Relaxed structures from a DFT study of these cases:
- (cyclopentadienyl)tris(dimethylamido)zirconium adsorbed on bare W(110)
- the reaction ZrCp(NMe2)3 → C11H22N3Zr* + H* (by C-H scission; ZrCp(NMe2)3 = (cyclopentadienyl)tris(dimethylamido)zirconium) on bare W(110)
- the reaction ZrCp(NMe2)3 → Zr(C5H5)(NMe2)2* + NMe2* (ZrCp(NMe2)3 = (cyclopentadienyl)tris(dimethylamido)zirconium) on bare W(110)

They can include metastable forms and reference structures, such as a clean host or a free molecule. Learned potentials proposed many of the starting structures, and made any amorphous part.

A slab (C11H23N3W64Zr), relaxed in r2SCAN+rVV10 with the first 32 atoms held:
102
Lattice="10.9511 0 0 -3.6504 10.3248 0 0 0 30" pbc="T T F"
W 0.913 1.291 6
W 3.65 1.291 6
W 6.388 1.291 6
W 9.126 1.291 6
W 0 3.872 6
W 2.738 3.872 6
W 5.476 3.872 6
W 8.213 3.872 6
W -0.913 6.453 6
W 1.825 6.453 6
W 4.563 6.453 6
W 7.301 6.453 6
W -1.825 9.034 6
W 0.913 9.034 6
W 3.65 9.034 6
W 6.388 9.034 6
W 0 0 8.235
W 2.738 0 8.235
W 5.476 0 8.235
W 8.213 0 8.235
W -0.913 2.581 8.235
W 1.825 2.581 8.235
W 4.563 2.581 8.235
W 7.301 2.581 8.235
W -1.825 5.162 8.235
W 0.913 5.162 8.235
W 3.65 5.162 8.235
W 6.388 5.162 8.235
W -2.738 7.744 8.235
W 0 7.744 8.235
W 2.738 7.744 8.235
W 5.476 7.744 8.235
W 0.906 1.283 10.461
W 3.637 1.299 10.483
W 6.387 1.291 10.469
W 9.121 1.294 10.482
W 0.004 3.864 10.483
W 2.727 3.878 10.473
W 5.461 3.882 10.483
W 8.208 3.875 10.463
W -0.902 6.446 10.481
W 1.836 6.449 10.486
W 4.567 6.46 10.465
W 7.303 6.454 10.479
W -1.825 9.033 10.48
W 0.908 9.038 10.464
W 3.646 9.037 10.483
W 6.387 9.034 10.488
W 5.461 0.007 12.642
W 4.609 2.559 12.631
W 7.291 2.595 12.64
W 10.004 2.567 12.609
W 6.405 5.175 12.627
W 9.112 5.159 12.637
W 5.477 7.747 12.637
W -0.001 7.761 12.637
W 2.74 7.784 12.609
W -0.915 10.309 12.629
W 7.297 10.321 12.636
W 8.21 0.005 12.651
W 1.803 2.56 12.74
W 0.89 5.178 12.721
W 8.208 7.747 12.655
W 3.664 5.178 12.758
C 3.519 3.387 14.559
C 2.155 2.817 14.838
C 1.247 4.004 14.767
C 2.089 5.248 14.777
H 4.394 2.781 14.867
C 3.527 4.858 14.874
H 0.265 3.983 15.223
H 1.741 6.173 15.221
H 1.999 1.963 15.493
H 4.252 5.384 15.489
H 0.172 1.893 16.378
H 5.884 2.26 16.65
H 5.567 3.994 16.795
Zr 2.6 3.992 17.025
H 9.852 2.819 17.179
C -0.127 2.327 17.333
C 5.47 3.034 17.314
H 2.196 7.647 17.316
H 0.963 6.376 17.428
H 4.313 0.658 17.695
N 4.091 2.76 17.676
N 0.86 3.254 17.855
C 1.865 6.778 17.905
H -0.295 1.496 18.033
N 2.895 5.762 18.011
H 6.112 3.083 18.205
H 4.522 7.109 18.167
C 3.963 1.478 18.34
H 2.921 1.289 18.603
C 4.072 6.255 18.694
H 4.824 5.468 18.776
H 1.565 7.145 18.897
H -0.565 4.301 19.028
C 0.402 3.787 19.131
H 4.562 1.448 19.261
H 1.126 4.492 19.543
H 3.828 6.593 19.711
H 0.263 2.978 19.863

A slab (C11H23N3W64Zr), relaxed in r2SCAN+rVV10 with the first 32 atoms held:
102
Lattice="10.9511 0 0 -3.6504 10.3248 0 0 0 30" pbc="T T F"
W 0.913 1.291 6
W 3.65 1.291 6
W 6.388 1.291 6
W 9.126 1.291 6
W 0 3.872 6
W 2.738 3.872 6
W 5.476 3.872 6
W 8.213 3.872 6
W -0.913 6.453 6
W 1.825 6.453 6
W 4.563 6.453 6
W 7.301 6.453 6
W -1.825 9.034 6
W 0.913 9.034 6
W 3.65 9.034 6
W 6.388 9.034 6
W 0 0 8.235
W 2.738 0 8.235
W 5.476 0 8.235
W 8.213 0 8.235
W -0.913 2.581 8.235
W 1.825 2.581 8.235
W 4.563 2.581 8.235
W 7.301 2.581 8.235
W -1.825 5.162 8.235
W 0.913 5.162 8.235
W 3.65 5.162 8.235
W 6.388 5.162 8.235
W -2.738 7.744 8.235
W 0 7.744 8.235
W 2.738 7.744 8.235
W 5.476 7.744 8.235
W 0.912 1.288 10.472
W 3.657 1.288 10.471
W 6.407 1.277 10.481
W 9.142 1.275 10.491
W -0.002 3.877 10.468
W 2.737 3.872 10.474
W 5.48 3.866 10.471
W 8.211 3.876 10.463
W -0.916 6.455 10.464
W 1.82 6.453 10.468
W 4.565 6.454 10.471
W 7.285 6.469 10.484
W -1.846 9.044 10.484
W 0.908 9.035 10.463
W 3.67 9.025 10.491
W 6.366 9.05 10.492
W -0.906 2.619 12.594
W 1.836 2.584 12.607
W 4.563 2.581 12.628
W 7.297 2.609 12.624
W -1.811 5.183 12.625
W 0.903 5.17 12.631
W 3.651 5.152 12.608
W 6.4 5.153 12.619
W -0.015 7.723 12.625
W 2.704 7.725 12.593
W 8.209 7.747 12.613
W -0.899 10.317 12.62
W 1.798 10.319 12.624
W 0 0.026 12.815
W 5.451 7.735 12.815
W 4.576 10.316 12.807
H 5.548 0.397 14.785
H 6.947 2.378 14.786
N 0.429 0.191 15.027
N 7.68 0.375 14.975
H 1.435 2.059 15.013
H 6.392 5.364 14.96
H 4.02 5.703 15.011
N 5.443 7.277 15.027
H -1.101 10.265 14.957
H -0.329 2.185 15.127
H 3.31 7.322 15.132
H 8.686 2.234 15.25
H 2.615 9.131 15.249
H 7.474 6.725 15.323
H -2.019 8.788 15.323
C 7.707 1.781 15.371
C 2.715 10.205 15.37
C 0.53 1.593 15.45
C 6.468 6.343 15.494
C 4.157 6.71 15.452
Zr 5.814 9.441 15.475
C -1.997 9.864 15.493
H 6.123 0.152 16.407
H 7.37 1.917 16.408
H 0.626 1.696 16.538
H 4.094 6.582 16.538
H 6.34 6.099 16.558
H -1.808 10.068 16.556
C 9.134 0.223 17.83
H 7.728 8.086 17.828
C 5.508 8.268 17.844
C 6.847 8.711 17.815
C 4.662 9.39 17.831
C 6.822 10.12 17.843
H 0.385 0.434 17.904
H 8.801 1.248 17.875
H 5.192 7.242 17.907
H 3.585 9.366 17.878

A slab (C11H23N3W64Zr), relaxed in r2SCAN+rVV10 with the first 32 atoms held:
102
Lattice="10.9511 0 0 -3.6504 10.3248 0 0 0 30" pbc="T T F"
W 0.913 1.291 6
W 3.65 1.291 6
W 6.388 1.291 6
W 9.126 1.291 6
W 0 3.872 6
W 2.738 3.872 6
W 5.476 3.872 6
W 8.213 3.872 6
W -0.913 6.453 6
W 1.825 6.453 6
W 4.563 6.453 6
W 7.301 6.453 6
W -1.825 9.034 6
W 0.913 9.034 6
W 3.65 9.034 6
W 6.388 9.034 6
W 0 0 8.235
W 2.738 0 8.235
W 5.476 0 8.235
W 8.213 0 8.235
W -0.913 2.581 8.235
W 1.825 2.581 8.235
W 4.563 2.581 8.235
W 7.301 2.581 8.235
W -1.825 5.162 8.235
W 0.913 5.162 8.235
W 3.65 5.162 8.235
W 6.388 5.162 8.235
W -2.738 7.744 8.235
W 0 7.744 8.235
W 2.738 7.744 8.235
W 5.476 7.744 8.235
W 0.925 1.279 10.479
W 3.666 1.28 10.476
W 6.403 1.29 10.492
W 9.132 1.286 10.47
W 0.006 3.867 10.473
W 2.752 3.864 10.479
W 5.482 3.89 10.45
W 8.218 3.876 10.472
W -0.915 6.447 10.472
W 1.832 6.449 10.47
W 4.546 6.473 10.49
W 7.295 6.457 10.463
W -1.84 9.022 10.451
W 0.918 9.021 10.492
W 6.363 9.044 10.491
W 3.626 9.051 10.493
W -0.887 2.584 12.612
W 1.839 2.571 12.642
W 7.332 2.62 12.594
W 0.918 5.137 12.612
W 3.662 5.14 12.638
W 6.392 5.176 12.62
W 9.115 5.17 12.621
W -0.027 7.701 12.594
W 5.467 7.749 12.627
W 8.201 7.735 12.62
W -3.626 10.321 12.639
W 4.571 2.586 12.668
W -0.914 10.315 12.669
W 5.462 0.01 12.755
W 8.233 0.025 12.798
W 2.722 7.716 12.798
H 2.845 0.498 14.493
H 4.124 2.315 14.49
C 4.003 0.133 14.607
C 4.858 1.346 14.606
H 10.678 0.039 14.976
N 8.559 0.324 15.024
H 9.611 2.171 14.965
H 7.825 2.326 14.978
H 3.52 5.41 14.985
H 1.153 5.706 14.963
H 0.413 7.339 14.974
N 2.545 7.313 15.024
C 8.666 1.738 15.365
C 1.247 6.741 15.362
H 4.566 6.783 15.424
H 6.083 8.919 15.417
Zr 3.021 9.48 15.429
C 3.559 6.384 15.533
C 6.124 10.002 15.528
C 5.523 1.377 15.923
C 0.549 9.824 15.925
H 6.103 2.211 16.289
H -0.043 8.999 16.294
H 1.096 6.655 16.449
H 8.698 1.906 16.452
H 3.379 6.129 16.585
H 6.31 10.255 16.579
C 4.943 0.381 16.729
N 3.59 9.083 17.433
H 8.363 0.52 17.719
H 2.275 7.458 17.712
H 5.134 0.248 17.786
C 2.915 8.127 18.283
C 4.279 10.025 18.287
H 3.628 7.51 18.852
H 5.087 9.544 18.859
H 7.24 0.144 19.027
H 2.276 8.635 19.025

A slab (C11H23N3W64Zr), relaxed in r2SCAN+rVV10 with the first 32 atoms held:
102
Lattice="10.9511 0 0 -3.6504 10.3248 0 0 0 30" pbc="T T F"
W 0.913 1.291 6
W 3.65 1.291 6
W 6.388 1.291 6
W 9.126 1.291 6
W 0 3.872 6
W 2.738 3.872 6
W 5.476 3.872 6
W 8.213 3.872 6
W -0.913 6.453 6
W 1.825 6.453 6
W 4.563 6.453 6
W 7.301 6.453 6
W -1.825 9.034 6
W 0.913 9.034 6
W 3.65 9.034 6
W 6.388 9.034 6
W 0 0 8.235
W 2.738 0 8.235
W 5.476 0 8.235
W 8.213 0 8.235
W -0.913 2.581 8.235
W 1.825 2.581 8.235
W 4.563 2.581 8.235
W 7.301 2.581 8.235
W -1.825 5.162 8.235
W 0.913 5.162 8.235
W 3.65 5.162 8.235
W 6.388 5.162 8.235
W -2.738 7.744 8.235
W 0 7.744 8.235
W 2.738 7.744 8.235
W 5.476 7.744 8.235
W 0.913 1.302 10.456
W 3.65 1.288 10.47
W 6.391 1.286 10.474
W 9.126 1.284 10.47
W -0.026 3.892 10.484
W 2.732 3.873 10.471
W 5.467 3.858 10.46
W 8.204 3.88 10.481
W 4.566 6.448 10.475
W -0.933 6.472 10.484
W 1.815 6.451 10.475
W 7.299 6.453 10.495
W -1.824 9.031 10.464
W 0.93 9.033 10.47
W 3.675 9.016 10.487
W 6.415 9.022 10.481
W 0.004 0.05 12.609
W 2.769 0.035 12.567
W 5.489 0.007 12.636
W -0.895 2.56 12.599
W 1.824 2.597 12.627
W 4.572 2.596 12.633
W 7.297 2.576 12.633
W 0.885 5.146 12.616
W 3.641 5.139 12.624
W 6.331 5.139 12.638
W 0.037 7.742 12.638
W 2.714 7.734 12.632
W 4.566 10.321 12.618
W 9.037 5.13 12.838
W 5.495 7.72 12.802
W -2.708 7.789 12.765
H 2.935 7.58 14.738
H 8.387 2.628 14.758
H -0.23 8.431 14.804
N 5.078 7.728 14.94
H -3.471 10.025 14.883
N 8.828 4.712 14.992
H 3.837 5.995 14.969
N -2.344 8.205 14.959
H 4.128 9.617 15.136
H -1.713 10.225 15.066
H 6.975 3.657 15.164
H -0.057 5.212 15.232
C 3.818 7.061 15.225
Zr 7.218 6.53 15.31
C 8.045 3.517 15.351
H -0.785 6.842 15.438
C -0.992 7.901 15.438
C -2.571 9.593 15.35
H -0.44 3.532 15.502
H 5.864 9.628 15.49
C 4.96 9.042 15.59
C -0.816 4.552 15.662
H 3.523 7.141 16.282
H 8.178 3.223 16.398
H -0.825 8.3 16.447
H -2.7 9.696 16.439
H -0.869 4.738 16.743
H 4.724 8.941 16.658
H 5.733 4.484 17.386
C 6.332 5.378 17.489
H 4.817 6.992 17.537
C 5.851 6.702 17.563
C 7.734 5.437 17.678
C 6.943 7.572 17.731
H 8.395 4.594 17.755
C 8.112 6.781 17.814
H 6.886 8.645 17.83
H -1.835 7.138 17.985

A slab (C11H23N3W64Zr), relaxed in r2SCAN+rVV10 with the first 32 atoms held:
102
Lattice="10.9511 0 0 -3.6504 10.3248 0 0 0 30" pbc="T T F"
W 0.913 1.291 6
W 3.65 1.291 6
W 6.388 1.291 6
W 9.126 1.291 6
W 0 3.872 6
W 2.738 3.872 6
W 5.476 3.872 6
W 8.213 3.872 6
W -0.913 6.453 6
W 1.825 6.453 6
W 4.563 6.453 6
W 7.301 6.453 6
W -1.825 9.034 6
W 0.913 9.034 6
W 3.65 9.034 6
W 6.388 9.034 6
W 0 0 8.235
W 2.738 0 8.235
W 5.476 0 8.235
W 8.213 0 8.235
W -0.913 2.581 8.235
W 1.825 2.581 8.235
W 4.563 2.581 8.235
W 7.301 2.581 8.235
W -1.825 5.162 8.235
W 0.913 5.162 8.235
W 3.65 5.162 8.235
W 6.388 5.162 8.235
W -2.738 7.744 8.235
W 0 7.744 8.235
W 2.738 7.744 8.235
W 5.476 7.744 8.235
W 0.907 1.307 10.485
W 3.639 1.298 10.473
W 6.385 1.292 10.465
W 9.134 1.28 10.476
W -0.017 3.873 10.513
W 2.718 3.882 10.492
W 5.466 3.875 10.467
W 8.227 3.865 10.477
W -0.896 6.441 10.485
W 1.828 6.448 10.471
W 7.325 6.439 10.486
W 4.574 6.45 10.471
W -1.837 9.037 10.475
W 0.911 9.04 10.46
W 3.648 9.036 10.47
W 6.388 9.016 10.455
W 5.471 0.019 12.64
W 7.285 2.549 12.605
W 4.545 2.563 12.613
W 6.368 5.148 12.617
W 3.683 5.161 12.644
W -2.741 7.768 12.643
W 0.01 7.787 12.6
W 2.76 7.772 12.59
W 5.485 7.752 12.62
W -0.866 10.316 12.612
W 4.543 10.312 12.613
W 0.006 0.01 12.666
W 1.807 2.584 12.725
W 9.966 2.567 12.726
W -1.807 5.146 12.791
W 0.943 5.227 12.76
C 0.027 1.346 14.517
H 0.176 0.132 14.554
H 2.264 1.74 14.764
H 6.497 5.218 14.755
H 3.622 5.597 14.755
H 7.777 7.344 14.831
N 8.635 5.391 14.97
N 1.498 5.472 14.995
H 2.252 7.463 15.026
C 1.235 2.014 15.077
H 7.388 3.682 15.144
H 0.487 7.346 15.137
H 2.976 3.956 15.195
C 7.371 4.759 15.314
C 2.84 5.021 15.341
H -1.441 7.294 15.325
H 8.911 1.384 15.413
Zr -0.337 4.307 15.365
C -2.393 6.781 15.417
C 1.418 6.865 15.448
C 9.93 1.737 15.481
C 0.966 2.424 16.406
H 7.073 4.95 16.355
H 3.111 5.288 16.373
H 1.487 6.937 16.54
H 8.22 6.864 16.457
C -0.413 2.224 16.66
H 1.696 2.788 17.114
N -0.49 5.118 17.34
H 10.033 2.41 17.598
H 1.601 5.09 17.64
H 8.374 5.078 17.629
C 0.671 5.128 18.204
C -1.654 5.167 18.193
H 0.698 6.032 18.833
H -1.699 6.103 18.773
H 0.672 4.267 18.897
H 9.304 4.346 18.934

A slab (C11H23N3W64Zr), relaxed in r2SCAN+rVV10 with the first 32 atoms held:
102
Lattice="10.9511 0 0 -3.6504 10.3248 0 0 0 30" pbc="T T F"
W 0.913 1.291 6
W 3.65 1.291 6
W 6.388 1.291 6
W 9.126 1.291 6
W 0 3.872 6
W 2.738 3.872 6
W 5.476 3.872 6
W 8.213 3.872 6
W -0.913 6.453 6
W 1.825 6.453 6
W 4.563 6.453 6
W 7.301 6.453 6
W -1.825 9.034 6
W 0.913 9.034 6
W 3.65 9.034 6
W 6.388 9.034 6
W 0 0 8.235
W 2.738 0 8.235
W 5.476 0 8.235
W 8.213 0 8.235
W -0.913 2.581 8.235
W 1.825 2.581 8.235
W 4.563 2.581 8.235
W 7.301 2.581 8.235
W -1.825 5.162 8.235
W 0.913 5.162 8.235
W 3.65 5.162 8.235
W 6.388 5.162 8.235
W -2.738 7.744 8.235
W 0 7.744 8.235
W 2.738 7.744 8.235
W 5.476 7.744 8.235
W 0.911 1.291 10.476
W 3.654 1.286 10.47
W 6.387 1.295 10.459
W 9.126 1.294 10.469
W -0.004 3.871 10.469
W 2.739 3.874 10.472
W 5.459 3.889 10.483
W 8.212 3.873 10.464
W 1.845 6.442 10.491
W -0.917 6.453 10.461
W 4.54 6.47 10.497
W 7.279 6.463 10.485
W -1.82 9.033 10.471
W 0.931 9.021 10.479
W 3.667 9.019 10.491
W 6.386 9.032 10.473
W 0.009 0.001 12.616
W 2.732 0.002 12.628
W 5.472 0.027 12.618
W 8.227 0.034 12.595
W 1.826 2.572 12.615
W 4.574 2.574 12.613
W 7.319 2.599 12.618
W 10.031 2.587 12.638
W 0.884 5.139 12.598
W 9.115 5.142 12.621
W 6.387 5.165 12.602
W -2.727 7.737 12.615
W -0.028 7.736 12.619
W 3.618 5.155 12.829
W 2.753 7.73 12.799
W 5.474 7.774 12.831
H 1.455 10.149 14.703
H 0.054 8.152 14.752
H 4.73 2.827 14.923
N 2.188 8.146 14.943
H 8.024 7.495 14.964
H 2.333 3.086 15.108
N 3.707 4.701 15.055
N 5.919 7.855 15.065
H 6.98 9.691 15.085
H 5.776 4.223 15.24
H 0.796 6.563 15.205
H 3.21 9.997 15.163
H 7.046 6.059 15.298
C 0.877 7.639 15.335
C 2.224 9.559 15.296
H 1.593 4.672 15.353
H 5.241 9.859 15.362
C 4.792 3.807 15.458
Zr 3.951 6.884 15.488
C 7.115 7.129 15.497
C 2.48 4.078 15.574
C 6.103 9.223 15.569
H 1.887 9.748 16.324
H 0.624 7.896 16.373
H 4.731 3.543 16.522
H 7.32 7.298 16.562
H 6.302 9.219 16.648
H 2.548 3.917 16.658
H 1.833 5.782 17.744
C 2.763 6.33 17.772
C 2.894 7.731 17.782
H 2.083 8.439 17.776
C 4.061 5.781 17.882
C 4.986 6.839 17.921
C 4.259 8.054 17.852
H 4.663 9.052 17.905
H 4.301 4.734 17.969
H 6.052 6.737 18.042

A slab (C11H23N3W64Zr), relaxed in r2SCAN+rVV10 with the first 32 atoms held:
102
Lattice="10.9511 0 0 -3.6504 10.3248 0 0 0 30" pbc="T T F"
W 0.913 1.291 6
W 3.65 1.291 6
W 6.388 1.291 6
W 9.126 1.291 6
W 0 3.872 6
W 2.738 3.872 6
W 5.476 3.872 6
W 8.213 3.872 6
W -0.913 6.453 6
W 1.825 6.453 6
W 4.563 6.453 6
W 7.301 6.453 6
W -1.825 9.034 6
W 0.913 9.034 6
W 3.65 9.034 6
W 6.388 9.034 6
W 0 0 8.235
W 2.738 0 8.235
W 5.476 0 8.235
W 8.213 0 8.235
W -0.913 2.581 8.235
W 1.825 2.581 8.235
W 4.563 2.581 8.235
W 7.301 2.581 8.235
W -1.825 5.162 8.235
W 0.913 5.162 8.235
W 3.65 5.162 8.235
W 6.388 5.162 8.235
W -2.738 7.744 8.235
W 0 7.744 8.235
W 2.738 7.744 8.235
W 5.476 7.744 8.235
W 0.904 1.291 10.478
W 3.645 1.292 10.46
W 6.386 1.297 10.463
W 9.123 1.29 10.472
W -0.003 3.873 10.474
W 2.738 3.873 10.476
W 5.457 3.887 10.485
W 8.215 3.869 10.465
W 1.853 6.439 10.494
W -0.902 6.451 10.466
W 4.55 6.472 10.501
W 7.285 6.458 10.475
W -1.821 9.034 10.467
W 0.934 9.017 10.474
W 3.668 9.02 10.501
W 6.384 9.035 10.482
W 2.735 0.007 12.631
W 5.453 0.033 12.607
W 10.911 0.009 12.621
W 1.808 2.561 12.607
W 4.566 2.554 12.624
W 7.302 2.6 12.615
W 10.018 2.575 12.643
W 9.133 5.134 12.626
W 0.892 5.159 12.618
W 6.392 5.159 12.609
W -2.716 7.728 12.613
W 0.005 7.728 12.619
W 8.201 0.004 12.66
W 3.649 5.149 12.808
W 2.751 7.726 12.83
W 5.546 7.748 12.814
H -1.284 8.661 13.687
C 2.861 9.554 14.442
H 2.023 10.26 14.73
H 4.287 2.75 14.919
N 2.544 8.206 14.925
H 7.238 9.644 14.897
H 3.761 9.987 14.919
N 3.592 4.766 15.027
H 8.209 7.274 14.991
H 1.947 3.424 15.093
H 1.497 5.14 15.127
N 6.137 7.831 15.057
H 0.496 8.697 15.069
H 5.533 3.962 15.337
H 7.097 5.949 15.309
H 5.564 9.857 15.447
C 4.486 3.699 15.48
C 2.241 4.413 15.482
Zr 4.186 6.871 15.478
C 7.263 7.01 15.511
C 6.425 9.196 15.509
C 1.266 8.165 15.643
H 0.938 7.134 15.766
H 4.308 3.438 16.531
H 6.807 9.209 16.535
H 2.171 4.365 16.576
H 7.448 7.159 16.583
H 1.35 8.643 16.625
H 3.296 8.987 17.735
H 1.889 6.679 17.798
C 2.962 6.775 17.791
C 5.066 7.654 17.836
C 3.702 7.987 17.766
C 3.88 5.715 17.879
H 6.1 5.679 17.942
C 5.184 6.246 17.875
H 5.879 8.355 17.893
H 3.63 4.671 17.962

A slab (C11H23N3W64Zr), relaxed in r2SCAN+rVV10 with the first 32 atoms held:
102
Lattice="10.9511 0 0 -3.6504 10.3248 0 0 0 30" pbc="T T F"
W 0.913 1.291 6
W 3.65 1.291 6
W 6.388 1.291 6
W 9.126 1.291 6
W 0 3.872 6
W 2.738 3.872 6
W 5.476 3.872 6
W 8.213 3.872 6
W -0.913 6.453 6
W 1.825 6.453 6
W 4.563 6.453 6
W 7.301 6.453 6
W -1.825 9.034 6
W 0.913 9.034 6
W 3.65 9.034 6
W 6.388 9.034 6
W 0 0 8.235
W 2.738 0 8.235
W 5.476 0 8.235
W 8.213 0 8.235
W -0.913 2.581 8.235
W 1.825 2.581 8.235
W 4.563 2.581 8.235
W 7.301 2.581 8.235
W -1.825 5.162 8.235
W 0.913 5.162 8.235
W 3.65 5.162 8.235
W 6.388 5.162 8.235
W -2.738 7.744 8.235
W 0 7.744 8.235
W 2.738 7.744 8.235
W 5.476 7.744 8.235
W 0.928 1.285 10.469
W 3.658 1.284 10.481
W 6.412 1.279 10.486
W 9.131 1.287 10.479
W -0.002 3.87 10.474
W 2.74 3.877 10.464
W 5.482 3.868 10.468
W 8.215 3.878 10.47
W -0.916 6.452 10.47
W 1.821 6.453 10.458
W 4.565 6.454 10.468
W 7.283 6.466 10.483
W -1.839 9.035 10.479
W 0.902 9.045 10.485
W 3.659 9.03 10.488
W 6.367 9.045 10.485
W -0.895 2.591 12.623
W 1.821 2.582 12.622
W 4.56 2.604 12.608
W 7.298 2.607 12.62
W -1.815 5.182 12.619
W 0.913 5.155 12.637
W 3.635 5.155 12.596
W 6.413 5.154 12.62
W -0.013 7.709 12.611
W 2.71 7.723 12.603
W -2.737 7.79 12.638
W 0.038 0.035 12.662
W 2.761 0.038 12.74
W 1.789 10.283 12.708
W 8.197 0.013 12.788
W 5.451 7.717 12.783
N 4.109 0.037 14.502
H 4.187 2.172 14.794
H 7.125 2.334 14.931
H 0.558 8.264 14.891
N 8.106 0.435 14.977
H 6.501 5.348 15
N 5.585 7.283 15.008
H 8.917 2.382 15.066
H 7.63 6.713 15.182
H 3.462 7.285 15.238
Zr 6.181 9.439 15.181
H 2.745 9.538 15.242
H 4.214 5.692 15.294
C 4.193 1.226 15.364
C 8.025 1.831 15.373
C 0.325 9.205 15.411
C 6.632 6.363 15.453
C 4.343 6.747 15.588
H 1.646 0.378 15.847
H -0.682 9.14 15.819
C 3.599 9.916 15.806
H 5.106 1.205 15.969
H 3.338 1.308 16.045
H 4.137 9.013 16.159
H 1.024 9.273 16.255
C 0.852 0.013 16.473
H 7.916 1.944 16.461
H 6.583 6.204 16.541
H 6.929 0.104 16.716
H -0.387 1.834 16.715
H 4.378 6.786 16.689
H -2.322 8.173 16.747
C -0.241 0.784 16.918
C -2.984 9.008 16.925
C 6.749 8.959 17.643
C 6.194 10.26 17.642
H 8.922 0.227 18.122
H 6.328 8.089 18.125

A slab (C11H23N3W64Zr), relaxed in r2SCAN+rVV10 with the first 32 atoms held:
102
Lattice="10.9511 0 0 -3.6504 10.3248 0 0 0 30" pbc="T T F"
W 0.913 1.291 6
W 3.65 1.291 6
W 6.388 1.291 6
W 9.126 1.291 6
W 0 3.872 6
W 2.738 3.872 6
W 5.475 3.872 6
W 8.213 3.872 6
W -0.913 6.453 6
W 1.825 6.453 6
W 4.563 6.453 6
W 7.301 6.453 6
W -1.825 9.034 6
W 0.913 9.034 6
W 3.65 9.034 6
W 6.388 9.034 6
W 0 0 8.235
W 2.738 0 8.235
W 5.476 0 8.235
W 8.213 0 8.235
W -0.913 2.581 8.235
W 1.825 2.581 8.235
W 4.563 2.581 8.235
W 7.301 2.581 8.235
W -1.825 5.162 8.235
W 0.913 5.162 8.235
W 3.65 5.162 8.235
W 6.388 5.162 8.235
W -2.738 7.744 8.235
W 0 7.744 8.235
W 2.738 7.744 8.235
W 5.475 7.744 8.235
W 0.926 1.279 10.485
W 3.626 1.298 10.497
W 6.371 1.298 10.491
W 9.105 1.3 10.473
W 0.019 3.857 10.471
W 2.758 3.864 10.488
W 5.481 3.855 10.476
W 8.215 3.884 10.475
W -0.902 6.445 10.467
W 1.828 6.448 10.461
W 4.575 6.448 10.485
W 7.309 6.462 10.456
W -1.824 9.031 10.475
W 0.904 9.044 10.484
W 3.65 9.033 10.461
W 6.383 9.038 10.468
W 10.008 2.569 12.615
W -1.792 5.164 12.61
W 0.917 5.181 12.621
W 3.644 5.217 12.629
W 0.025 7.713 12.613
W 8.216 7.726 12.588
W 2.754 7.751 12.628
W 5.469 7.778 12.632
W 1.829 10.323 12.609
W 4.545 10.301 12.63
W 7.285 10.303 12.603
W 7.322 2.582 12.748
W 6.402 5.194 12.719
W 1.811 2.579 12.762
W 4.536 2.562 12.789
W -0.936 10.26 12.78
C 4.95 4.538 14.533
C 6.51 2.782 14.831
C 7.215 4.082 14.782
C 6.247 5.17 14.844
H -0.804 2.777 14.86
C 5.034 3.068 14.915
H 4.071 5.12 14.865
N 1.326 2.797 14.996
N -0.679 9.793 15.033
H -0.043 1.178 15.156
Zr 3.136 1.606 15.249
H 8.216 4.213 15.18
H 0.697 4.826 15.182
H -1.83 8.039 15.335
H 0.791 8.25 15.251
H 1.431 9.882 15.293
H 6.913 1.961 15.42
C 0.037 2.242 15.383
H -2.753 9.539 15.404
H 2.416 4.543 15.502
H 6.366 6.046 15.466
C 1.426 4.117 15.628
C 0.568 9.271 15.606
C -1.797 9.088 15.675
H 4.668 2.957 15.964
H -0.172 2.4 16.451
H 1.205 4.051 16.703
H 0.515 9.27 16.703
H -1.684 9.089 16.767
H 1.338 0.96 17.385
N 3.32 1.693 17.362
H 5.268 2.365 17.798
C 2.132 1.267 18.074
C 4.348 2.066 18.306
H 2.331 0.407 18.734
H 1.719 2.07 18.706
H 4.031 2.903 18.95
H 4.602 1.23 18.977
